Relaxed point defects in ZnRu5Al7 (P4/nmm)

Each is one defect in a periodic cell, named by the atoms that it adds and removes. Nearby atoms may have rearranged, and its site needn't be the most stable one. Unless it was free, the lattice is the bulk crystal's, which may come from another functional.

One Ru vacancy (Al112Ru79Zn16), relaxed in r2SCAN:
207
Lattice="6.1698 6.1698 0 -6.1698 6.1698 0 0 0 37.0214" pbc="T T T"
Zn 0.771 3.838 0.727
Zn -2.314 3.856 0.745
Zn 3.856 3.856 0.745
Zn -2.332 6.941 0.727
Zn 0.771 6.941 0.719
Zn 3.874 6.941 0.727
Zn 0.771 10.044 0.727
Zn 0.771 0.771 0.821
Ru -0.773 5.396 2.241
Ru 2.316 5.396 2.241
Ru -0.773 8.486 2.241
Ru 2.316 8.486 2.241
Ru -0.764 2.306 2.277
Ru 2.306 2.306 2.277
Ru -3.863 5.406 2.277
Ru 5.406 5.406 2.277
Al 0.771 0.771 3.505
Al -2.314 3.856 3.463
Al 0.771 3.866 3.465
Al 3.856 3.856 3.463
Al -2.304 6.941 3.465
Al 0.771 6.941 3.451
Al 3.846 6.941 3.465
Al 0.771 10.016 3.465
Al -0.775 2.318 5.058
Al 2.318 2.318 5.058
Al -3.852 5.394 5.058
Al -0.769 5.401 5.058
Al 2.312 5.401 5.058
Al 5.394 5.394 5.058
Al -0.769 8.481 5.058
Al 2.312 8.481 5.058
Ru 0.771 0.771 6.31
Ru -2.314 3.856 6.313
Ru 0.771 3.857 6.314
Ru 3.856 3.856 6.313
Ru -2.312 6.941 6.314
Ru 0.771 6.941 6.316
Ru 3.855 6.941 6.314
Ru 0.771 10.025 6.314
Al -0.772 2.314 7.825
Al 2.314 2.314 7.825
Al -3.856 5.398 7.825
Al -0.771 5.399 7.825
Al 2.314 5.399 7.825
Al 5.398 5.398 7.825
Al -0.771 8.483 7.825
Al 2.314 8.483 7.825
Ru 0.771 0.771 9.335
Ru -2.314 3.856 9.336
Ru 0.771 3.856 9.336
Ru 3.856 3.856 9.336
Ru -2.314 6.941 9.336
Ru 0.771 6.941 9.336
Ru 3.857 6.941 9.336
Ru 0.771 10.026 9.336
Al -0.771 2.314 10.59
Al 2.314 2.314 10.59
Al -3.856 5.398 10.59
Al -0.771 5.399 10.59
Al 2.314 5.399 10.59
Al 5.398 5.398 10.59
Al -0.771 8.483 10.59
Al 2.314 8.483 10.59
Al 0.771 0.771 12.182
Al -2.314 3.856 12.182
Al 0.771 3.856 12.182
Al 3.856 3.856 12.182
Al -2.314 6.941 12.182
Al 0.771 6.941 12.182
Al 3.856 6.941 12.182
Al 0.771 10.026 12.182
Ru -0.771 2.314 13.437
Ru 2.314 2.314 13.437
Ru -3.856 5.399 13.437
Ru -0.771 5.399 13.437
Ru 2.314 5.399 13.437
Ru 5.399 5.399 13.437
Ru -0.771 8.483 13.437
Ru 2.314 8.483 13.437
Al 0.771 0.771 14.948
Al -2.314 3.856 14.948
Al 0.771 3.856 14.948
Al 3.856 3.856 14.948
Al -2.314 6.941 14.948
Al 0.771 6.941 14.948
Al 3.856 6.941 14.948
Al 0.771 10.026 14.948
Ru -0.771 2.314 16.458
Ru 2.314 2.314 16.458
Ru -3.856 5.399 16.458
Ru -0.771 5.399 16.459
Ru 2.314 5.399 16.459
Ru 5.399 5.399 16.458
Ru -0.771 8.483 16.459
Ru 2.314 8.483 16.459
Al 0.771 0.771 17.714
Al -2.314 3.856 17.714
Al 0.771 3.856 17.714
Al 3.856 3.856 17.714
Al -2.314 6.941 17.714
Al 0.771 6.941 17.714
Al 3.856 6.941 17.714
Al 0.771 10.026 17.714
Al -0.771 2.314 19.305
Al 2.314 2.314 19.305
Al -3.856 5.398 19.305
Al -0.771 5.399 19.305
Al 2.314 5.399 19.305
Al 5.398 5.398 19.305
Al -0.771 8.483 19.305
Al 2.314 8.483 19.305
Ru 0.771 0.771 20.56
Ru -2.314 3.856 20.56
Ru 0.771 3.856 20.56
Ru 3.856 3.856 20.56
Ru -2.314 6.941 20.56
Ru 0.771 6.941 20.561
Ru 3.856 6.941 20.56
Ru 0.771 10.026 20.56
Al -0.772 2.314 22.072
Al 2.314 2.314 22.072
Al -3.856 5.398 22.072
Al -0.771 5.398 22.071
Al 2.314 5.398 22.071
Al 5.398 5.398 22.072
Al -0.771 8.484 22.071
Al 2.314 8.484 22.071
Ru 0.771 0.771 23.581
Ru -2.314 3.856 23.582
Ru 0.771 3.857 23.582
Ru 3.856 3.856 23.582
Ru -2.313 6.941 23.582
Ru 0.771 6.941 23.581
Ru 3.855 6.941 23.582
Ru 0.771 10.025 23.582
Al -0.772 2.314 24.838
Al 2.314 2.314 24.838
Al -3.855 5.398 24.838
Al -0.77 5.399 24.837
Al 2.313 5.399 24.837
Al 5.398 5.398 24.838
Al -0.77 8.482 24.837
Al 2.313 8.482 24.837
Al 0.771 0.771 26.417
Al -2.314 3.856 26.428
Al 0.771 3.858 26.429
Al 3.856 3.856 26.428
Al -2.312 6.941 26.429
Al 0.771 6.941 26.437
Al 3.854 6.941 26.429
Al 0.771 10.024 26.429
Ru -0.772 2.314 27.674
Ru 2.314 2.314 27.674
Ru -3.855 5.398 27.674
Ru -0.771 5.399 27.69
Ru 2.313 5.399 27.69
Ru 5.398 5.398 27.674
Ru -0.771 8.483 27.69
Ru 2.313 8.483 27.69
Al 0.771 0.771 29.155
Al -2.314 3.856 29.195
Al 0.771 3.867 29.198
Al 3.856 3.856 29.195
Al -2.303 6.941 29.198
Al 0.771 6.941 29.211
Al 3.845 6.941 29.198
Al 0.771 10.015 29.198
Ru -0.777 2.32 30.677
Ru 2.32 2.32 30.677
Ru -3.85 5.393 30.677
Ru -0.775 5.395 30.731
Ru 2.317 5.395 30.731
Ru 5.393 5.393 30.677
Ru -0.775 8.487 30.731
Ru 2.317 8.487 30.731
Al 0.771 0.771 31.827
Al 0.771 3.824 31.978
Al -2.314 3.856 31.995
Al 3.856 3.856 31.995
Al -2.346 6.941 31.978
Al 0.771 6.941 31.971
Al 3.888 6.941 31.978
Al 0.771 10.058 31.978
Al -0.772 5.398 33.544
Al 2.314 5.398 33.544
Al -0.772 8.484 33.544
Al 2.314 8.484 33.544
Al -0.713 2.255 33.627
Al 2.255 2.255 33.627
Al -3.914 5.457 33.627
Al 5.457 5.457 33.627
Ru -2.314 3.856 34.767
Ru 0.771 3.87 34.777
Ru 3.856 3.856 34.767
Ru -2.3 6.941 34.777
Ru 0.771 6.941 34.75
Ru 3.842 6.941 34.777
Ru 0.771 10.012 34.777
Zn -0.731 2.274 36.257
Zn 2.274 2.274 36.257
Zn -3.896 5.439 36.257
Zn -0.778 5.392 36.301
Zn 2.32 5.392 36.301
Zn 5.439 5.439 36.257
Zn -0.778 8.49 36.301
Zn 2.32 8.49 36.301

One Zn vacancy (Al112Ru80Zn15), relaxed in r2SCAN:
207
Lattice="6.1698 6.1698 0 -6.1698 6.1698 0 0 0 37.0214" pbc="T T T"
Zn 0.771 3.84 0.734
Zn -2.314 3.856 0.715
Zn 3.856 3.856 0.715
Zn -2.33 6.941 0.734
Zn 0.771 6.941 0.734
Zn 3.873 6.941 0.734
Zn 0.771 10.042 0.734
Ru -0.771 2.314 2.234
Ru 2.314 2.314 2.234
Ru -3.856 5.398 2.234
Ru -0.765 5.405 2.236
Ru 2.307 5.405 2.236
Ru 5.398 5.398 2.234
Ru -0.765 8.477 2.236
Ru 2.307 8.477 2.236
Al 0.771 0.771 3.377
Al -2.314 3.856 3.428
Al 0.771 3.856 3.442
Al 3.856 3.856 3.428
Al -2.314 6.941 3.442
Al 3.856 6.941 3.442
Al 0.771 10.026 3.442
Al 0.771 6.941 3.458
Al -0.766 2.308 5.029
Al 2.308 2.308 5.029
Al -3.862 5.404 5.029
Al -0.775 5.395 5.035
Al 2.317 5.395 5.035
Al 5.404 5.404 5.029
Al -0.775 8.487 5.035
Al 2.317 8.487 5.035
Ru 0.771 0.771 6.3
Ru -2.314 3.856 6.29
Ru 0.771 3.854 6.29
Ru 3.856 3.856 6.29
Ru -2.316 6.941 6.29
Ru 0.771 6.941 6.289
Ru 3.858 6.941 6.29
Ru 0.771 10.028 6.29
Al -0.772 2.315 7.803
Al 2.315 2.315 7.803
Al -3.855 5.398 7.803
Al -0.772 5.398 7.803
Al 2.314 5.398 7.803
Al 5.398 5.398 7.803
Al -0.772 8.484 7.803
Al 2.314 8.484 7.803
Ru 0.771 0.771 9.321
Ru -2.314 3.856 9.318
Ru 0.771 3.856 9.317
Ru 3.856 3.856 9.318
Ru -2.313 6.941 9.317
Ru 0.771 6.941 9.317
Ru 3.856 6.941 9.317
Ru 0.771 10.026 9.317
Al -0.771 2.314 10.572
Al 2.314 2.314 10.572
Al -3.856 5.398 10.572
Al -0.771 5.399 10.571
Al 2.314 5.399 10.571
Al 5.398 5.398 10.572
Al -0.771 8.483 10.571
Al 2.314 8.483 10.571
Al 0.771 0.771 12.169
Al -2.314 3.856 12.171
Al 0.771 3.856 12.171
Al 3.856 3.856 12.171
Al -2.313 6.941 12.171
Al 0.771 6.941 12.171
Al 3.856 6.941 12.171
Al 0.771 10.026 12.171
Ru -0.771 2.314 13.428
Ru 2.314 2.314 13.428
Ru -3.856 5.399 13.428
Ru -0.771 5.399 13.428
Ru 2.314 5.399 13.428
Ru 5.399 5.399 13.428
Ru -0.771 8.483 13.428
Ru 2.314 8.483 13.428
Al 0.771 0.771 14.94
Al -2.314 3.856 14.94
Al 0.771 3.856 14.94
Al 3.856 3.856 14.94
Al -2.314 6.941 14.94
Al 0.771 6.941 14.941
Al 3.856 6.941 14.94
Al 0.771 10.026 14.94
Ru -0.771 2.314 16.454
Ru 2.314 2.314 16.454
Ru -3.856 5.399 16.454
Ru -0.771 5.399 16.454
Ru 2.314 5.399 16.454
Ru 5.399 5.399 16.454
Ru -0.771 8.483 16.454
Ru 2.314 8.483 16.454
Al 0.771 0.771 17.71
Al -2.314 3.856 17.71
Al 0.771 3.856 17.71
Al 3.856 3.856 17.71
Al -2.314 6.941 17.71
Al 0.771 6.941 17.71
Al 3.856 6.941 17.71
Al 0.771 10.026 17.71
Al -0.771 2.314 19.308
Al 2.314 2.314 19.308
Al -3.856 5.399 19.308
Al -0.771 5.399 19.308
Al 2.314 5.399 19.308
Al 5.399 5.399 19.308
Al -0.771 8.483 19.308
Al 2.314 8.483 19.308
Ru 0.771 0.771 20.565
Ru -2.314 3.856 20.565
Ru 0.771 3.856 20.565
Ru 3.856 3.856 20.565
Ru -2.314 6.941 20.565
Ru 0.771 6.941 20.565
Ru 3.856 6.941 20.565
Ru 0.771 10.026 20.565
Al -0.771 2.313 22.078
Al 2.313 2.313 22.078
Al -3.856 5.399 22.078
Al -0.771 5.399 22.078
Al 2.314 5.399 22.078
Al 5.399 5.399 22.078
Al -0.771 8.483 22.078
Al 2.314 8.483 22.078
Ru 0.771 0.771 23.591
Ru -2.314 3.856 23.59
Ru 0.771 3.856 23.591
Ru 3.856 3.856 23.59
Ru -2.314 6.941 23.591
Ru 0.771 6.941 23.59
Ru 3.856 6.941 23.591
Ru 0.771 10.026 23.591
Al -0.771 2.314 24.848
Al 2.314 2.314 24.848
Al -3.856 5.399 24.848
Al -0.771 5.399 24.848
Al 2.314 5.399 24.848
Al 5.399 5.399 24.848
Al -0.771 8.483 24.848
Al 2.314 8.483 24.848
Al 0.771 0.771 26.448
Al -2.314 3.856 26.446
Al 0.771 3.856 26.447
Al 3.856 3.856 26.446
Al -2.314 6.941 26.447
Al 0.771 6.941 26.447
Al 3.856 6.941 26.447
Al 0.771 10.026 26.447
Ru -0.771 2.314 27.702
Ru 2.314 2.314 27.702
Ru -3.856 5.399 27.702
Ru -0.772 5.398 27.702
Ru 2.314 5.398 27.702
Ru 5.399 5.399 27.702
Ru -0.772 8.484 27.702
Ru 2.314 8.484 27.702
Al 0.771 0.771 29.219
Al -2.314 3.856 29.212
Al 0.771 3.856 29.215
Al 3.856 3.856 29.212
Al -2.313 6.941 29.215
Al 0.771 6.941 29.217
Al 3.856 6.941 29.215
Al 0.771 10.025 29.215
Ru -0.771 2.314 30.729
Ru 2.314 2.314 30.729
Ru -3.856 5.399 30.729
Ru -0.77 5.399 30.728
Ru 2.313 5.399 30.728
Ru 5.399 5.399 30.729
Ru -0.77 8.482 30.728
Ru 2.313 8.482 30.728
Al 0.771 0.771 32.005
Al -2.314 3.856 31.967
Al 0.771 3.859 31.984
Al 3.856 3.856 31.967
Al -2.311 6.941 31.984
Al 0.771 6.941 32
Al 3.853 6.941 31.984
Al 0.771 10.023 31.984
Al -0.796 2.339 33.576
Al 2.339 2.339 33.576
Al -3.831 5.373 33.576
Al -0.783 5.387 33.592
Al 2.326 5.387 33.592
Al 5.373 5.373 33.576
Al -0.783 8.495 33.592
Al 2.326 8.495 33.592
Ru 0.771 0.771 34.684
Ru 0.771 3.839 34.806
Ru -2.314 3.856 34.832
Ru 3.856 3.856 34.832
Ru -2.331 6.941 34.806
Ru 0.771 6.941 34.769
Ru 3.873 6.941 34.806
Ru 0.771 10.043 34.806
Zn -0.689 2.231 36.336
Zn 2.231 2.231 36.336
Zn -0.762 5.408 36.304
Zn 2.304 5.408 36.304
Zn -3.939 5.481 36.336
Zn 5.481 5.481 36.336
Zn -0.762 8.474 36.304
Zn 2.304 8.474 36.304

One Al vacancy (Al111Ru80Zn16), relaxed in r2SCAN:
207
Lattice="6.1698 6.1698 0 -6.1698 6.1698 0 0 0 37.0214" pbc="T T T"
Zn 0.771 3.859 0.748
Zn -2.31 6.941 0.748
Zn 0.771 6.941 0.739
Zn 3.853 6.941 0.748
Zn 0.771 10.023 0.748
Zn 0.771 0.771 0.837
Zn -2.314 3.856 0.791
Zn 3.856 3.856 0.791
Ru -0.744 2.287 2.272
Ru 2.287 2.287 2.272
Ru -3.883 5.425 2.272
Ru -0.768 5.402 2.264
Ru 2.31 5.402 2.264
Ru 5.425 5.425 2.272
Ru -0.768 8.48 2.264
Ru 2.31 8.48 2.264
Al -2.314 3.856 3.486
Al 0.771 3.855 3.46
Al 3.856 3.856 3.486
Al -2.314 6.941 3.46
Al 0.771 6.941 3.468
Al 3.857 6.941 3.46
Al 0.771 10.027 3.46
Al -0.687 2.23 4.995
Al 2.23 2.23 4.995
Al -0.769 5.4 5.048
Al 2.312 5.4 5.048
Al -3.94 5.482 4.995
Al 5.482 5.482 4.995
Al -0.769 8.482 5.048
Al 2.312 8.482 5.048
Ru 0.771 3.836 6.283
Ru -2.314 3.856 6.257
Ru 3.856 3.856 6.257
Ru -2.334 6.941 6.283
Ru 0.771 6.941 6.311
Ru 3.877 6.941 6.283
Ru 0.771 10.046 6.283
Ru 0.771 0.771 6.487
Al -0.81 2.353 7.808
Al 2.353 2.353 7.808
Al -3.817 5.36 7.808
Al -0.786 5.384 7.8
Al 2.328 5.384 7.8
Al 5.36 5.36 7.808
Al -0.786 8.498 7.8
Al 2.328 8.498 7.8
Ru -2.314 3.856 9.336
Ru 0.771 3.858 9.321
Ru 3.856 3.856 9.336
Ru -2.312 6.941 9.321
Ru 0.771 6.941 9.307
Ru 3.854 6.941 9.321
Ru 0.771 10.024 9.321
Ru 0.771 0.771 9.352
Al -0.768 2.31 10.582
Al 2.31 2.31 10.582
Al -3.86 5.402 10.582
Al -0.767 5.403 10.574
Al 2.309 5.403 10.574
Al 5.402 5.402 10.582
Al -0.767 8.479 10.574
Al 2.309 8.479 10.574
Al 0.771 0.771 12.166
Al -2.314 3.856 12.171
Al 0.771 3.858 12.174
Al 3.856 3.856 12.171
Al -2.312 6.941 12.174
Al 0.771 6.941 12.179
Al 3.854 6.941 12.174
Al 0.771 10.024 12.174
Ru -0.771 2.313 13.43
Ru 2.313 2.313 13.43
Ru -3.856 5.399 13.43
Ru -0.771 5.399 13.432
Ru 2.313 5.399 13.432
Ru 5.399 5.399 13.43
Ru -0.771 8.483 13.432
Ru 2.313 8.483 13.432
Al 0.771 0.771 14.939
Al -2.314 3.856 14.941
Al 0.771 3.856 14.941
Al 3.856 3.856 14.941
Al -2.314 6.941 14.941
Al 0.771 6.941 14.943
Al 3.857 6.941 14.941
Al 0.771 10.026 14.941
Ru -0.771 2.313 16.454
Ru 2.313 2.313 16.454
Ru -3.856 5.399 16.454
Ru -0.771 5.399 16.455
Ru 2.314 5.399 16.455
Ru 5.399 5.399 16.454
Ru -0.771 8.483 16.455
Ru 2.314 8.483 16.455
Al 0.771 0.771 17.709
Al -2.314 3.856 17.71
Al 0.771 3.856 17.71
Al 3.856 3.856 17.71
Al -2.314 6.941 17.71
Al 0.771 6.941 17.71
Al 3.856 6.941 17.71
Al 0.771 10.026 17.71
Al -0.771 2.313 19.306
Al 2.313 2.313 19.306
Al -3.856 5.399 19.306
Al -0.771 5.399 19.306
Al 2.314 5.399 19.306
Al 5.399 5.399 19.306
Al -0.771 8.483 19.306
Al 2.314 8.483 19.306
Ru 0.771 0.771 20.562
Ru -2.314 3.856 20.562
Ru 0.771 3.856 20.562
Ru 3.856 3.856 20.562
Ru -2.314 6.941 20.562
Ru 0.771 6.941 20.563
Ru 3.856 6.941 20.562
Ru 0.771 10.026 20.562
Al -0.771 2.314 22.074
Al 2.314 2.314 22.074
Al -3.856 5.398 22.074
Al -0.772 5.398 22.074
Al 2.314 5.398 22.074
Al 5.398 5.398 22.074
Al -0.772 8.484 22.074
Al 2.314 8.484 22.074
Ru 0.771 0.771 23.585
Ru -2.314 3.856 23.586
Ru 0.771 3.856 23.586
Ru 3.856 3.856 23.586
Ru -2.314 6.941 23.586
Ru 0.771 6.941 23.586
Ru 3.856 6.941 23.586
Ru 0.771 10.026 23.586
Al -0.771 2.313 24.843
Al 2.313 2.313 24.843
Al -3.856 5.399 24.843
Al -0.771 5.399 24.843
Al 2.314 5.399 24.843
Al 5.399 5.399 24.843
Al -0.771 8.483 24.843
Al 2.314 8.483 24.843
Al 0.771 0.771 26.439
Al -2.314 3.856 26.44
Al 0.771 3.856 26.44
Al 3.856 3.856 26.44
Al -2.314 6.941 26.44
Al 0.771 6.941 26.439
Al 3.856 6.941 26.44
Al 0.771 10.026 26.44
Ru -0.771 2.313 27.694
Ru 2.313 2.313 27.694
Ru -3.856 5.399 27.694
Ru -0.771 5.399 27.694
Ru 2.314 5.399 27.694
Ru 5.399 5.399 27.694
Ru -0.771 8.483 27.694
Ru 2.314 8.483 27.694
Al 0.771 0.771 29.207
Al -2.314 3.856 29.207
Al 0.771 3.856 29.206
Al 3.856 3.856 29.207
Al -2.313 6.941 29.206
Al 0.771 6.941 29.206
Al 3.856 6.941 29.206
Al 0.771 10.026 29.206
Ru -0.771 2.313 30.719
Ru 2.313 2.313 30.719
Ru -3.857 5.399 30.719
Ru -0.771 5.399 30.718
Ru 2.313 5.399 30.718
Ru 5.399 5.399 30.719
Ru -0.771 8.483 30.718
Ru 2.313 8.483 30.718
Al 0.771 0.771 31.98
Al -2.314 3.856 31.973
Al 0.771 3.857 31.975
Al 3.856 3.856 31.973
Al -2.313 6.941 31.975
Al 0.771 6.941 31.978
Al 3.855 6.941 31.975
Al 0.771 10.025 31.975
Al -0.776 2.318 33.566
Al 2.318 2.318 33.566
Al -3.852 5.394 33.566
Al -0.772 5.397 33.575
Al 2.315 5.397 33.575
Al 5.394 5.394 33.566
Al -0.772 8.485 33.575
Al 2.315 8.485 33.575
Ru 0.771 0.771 34.757
Ru -2.314 3.856 34.788
Ru 0.771 3.851 34.782
Ru 3.856 3.856 34.788
Ru -2.319 6.941 34.782
Ru 0.771 6.941 34.79
Ru 3.861 6.941 34.782
Ru 0.771 10.031 34.782
Zn -0.768 2.31 36.294
Zn 2.31 2.31 36.294
Zn -3.86 5.402 36.294
Zn -0.78 5.39 36.298
Zn 2.322 5.39 36.298
Zn 5.402 5.402 36.294
Zn -0.78 8.492 36.298
Zn 2.322 8.492 36.298
